Relaxed crystal structures

Zr8Ir8Ge8O (Cm), no spin, relaxed in r2SCAN:
{"group": "Cm", "cell": {"a": 13.442, "b": 8.099, "c": 10.126, "beta": 131.7}, "sites": [["Zr", "2a", 0.1037, 0, 0.1877], ["Zr", "2a", 0.6014, 0, 0.1899], ["Zr", "2a", 0.4169, 0, 0.3119], ["Zr", "2a", 0.9121, 0, 0.304], ["Zr", "4b", 0.8963, 0.2595, 0.8137], ["Zr", "4b", 0.5826, 0.2602, 0.6834], ["Ir", "2a", 0.3553, 0, 0.5465], ["Ir", "2a", 0.8586, 0, 0.5652], ["Ir", "2a", 0.8023, 0, 0.9323], ["Ir", "2a", 0.2756, 0, 0.9272], ["Ir", "4b", 0.6445, 0.2483, 0.4345], ["Ir", "4b", 0.2109, 0.249, 0.0658], ["Ge", "2a", 0.5909, 0, 0.8684], ["Ge", "2a", 0.0721, 0, 0.8826], ["Ge", "2a", 0.6961, 0, 0.6159], ["Ge", "2a", 0.1857, 0, 0.6042], ["Ge", "4b", 0.4229, 0.2476, 0.1159], ["Ge", "4b", 0.3035, 0.255, 0.3776], ["O", "2a", 0.4783, 0, 0.9203]]}

ZrOsGe (Pnma), relaxed in r2SCAN:
{"group": "Pnma", "cell": {"a": 6.439, "b": 4.14, "c": 7.584}, "sites": [["Zr", "4c", 0.0153, 0.25, 0.1848], ["Os", "4c", 0.1648, 0.25, 0.5552], ["Ge", "4c", 0.2837, 0.25, 0.8758]]}

ZrIr2 (Pnma), relaxed in r2SCAN:
{"group": "Pnma", "cell": {"a": 5.613, "b": 4.029, "c": 8.633}, "sites": [["Ir", "4c", 0.1124, 0.25, 0.2499], ["Ir", "4c", 0.1303, 0.25, 0.577], ["Zr", "4c", 0.1447, 0.25, 0.8963]]}

ZrPtAu (Pnma), relaxed in r2SCAN:
{"group": "Pnma", "cell": {"a": 7.067, "b": 3.533, "c": 8.676}, "sites": [["Zr", "4c", 0.1225, 0.25, 0.2576], ["Pt", "4c", 0.1248, 0.25, 0.5946], ["Au", "4c", 0.1271, 0.25, 0.9217]]}

Zr8Pt8Au8O (Pm), no spin, relaxed in r2SCAN:
{"group": "Pm", "cell": {"a": 7.006, "b": 7.284, "c": 8.724, "beta": 90.07}, "sites": [["Zr", "1a", 0.1409, 0, 0.2631], ["Zr", "1b", 0.1175, 0.5, 0.2576], ["Zr", "1a", 0.6219, 0, 0.2485], ["Zr", "1b", 0.6424, 0.5, 0.2438], ["Zr", "2c", 0.8882, 0.2467, 0.7526], ["Zr", "2c", 0.3878, 0.2558, 0.7681], ["Pt", "1a", 0.1145, 0, 0.6111], ["Pt", "1b", 0.1163, 0.5, 0.6078], ["Pt", "1a", 0.6196, 0, 0.9168], ["Pt", "1b", 0.6381, 0.5, 0.9095], ["Pt", "2c", 0.8868, 0.2404, 0.4084], ["Pt", "2c", 0.3865, 0.2669, 0.094], ["Au", "1a", 0.1489, 0, 0.9329], ["Au", "1b", 0.1257, 0.5, 0.9283], ["Au", "1a", 0.6514, 0, 0.5951], ["Au", "1b", 0.6632, 0.5, 0.5876], ["Au", "2c", 0.8803, 0.2435, 0.0831], ["Au", "2c", 0.3817, 0.3029, 0.4286], ["O", "1a", 0.3859, 0, 0.3828]]}

ZrIrPt (Pnma), relaxed in r2SCAN:
{"group": "Pnma", "cell": {"a": 5.59, "b": 4.129, "c": 8.663}, "sites": [["Pt", "4c", 0.1059, 0.25, 0.2419], ["Ir", "4c", 0.1422, 0.25, 0.5761], ["Zr", "4c", 0.1574, 0.25, 0.8992]]}

ZrPtGa (Pnma), relaxed in r2SCAN:
{"group": "Pnma", "cell": {"a": 6.64, "b": 4.041, "c": 7.715}, "sites": [["Zr", "4c", 0.0213, 0.25, 0.1912], ["Pt", "4c", 0.1528, 0.25, 0.5712], ["Ga", "4c", 0.2665, 0.25, 0.8875]]}

ZrIrGe (Pnma), no spin, relaxed in r2SCAN:
{"group": "Pnma", "cell": {"a": 6.59, "b": 4.108, "c": 7.604}, "sites": [["Zr", "4c", -0.0022, 0.25, 0.1896], ["Ir", "4c", 0.292, 0.25, 0.9151], ["Ge", "4c", 0.1852, 0.25, 0.5977]]}

ZrPtAu (Pnma), relaxed in PBEsol:
{"group": "Pnma", "cell": {"a": 7.008, "b": 3.503, "c": 8.615}, "sites": [["Zr", "4c", 0.1229, 0.25, 0.257], ["Pt", "4c", 0.1253, 0.25, 0.593], ["Au", "4c", 0.1267, 0.25, 0.921]]}

ZrPtAu (Cmcm), relaxed in r2SCAN:
{"group": "Cmcm", "cell": {"a": 4.986, "b": 8.711, "c": 4.986}, "sites": [["Zr", "4c", 0, 0.2573, 0.25], ["Pt", "4c", 0, 0.5971, 0.25], ["Au", "4c", 0, 0.9236, 0.25]]}
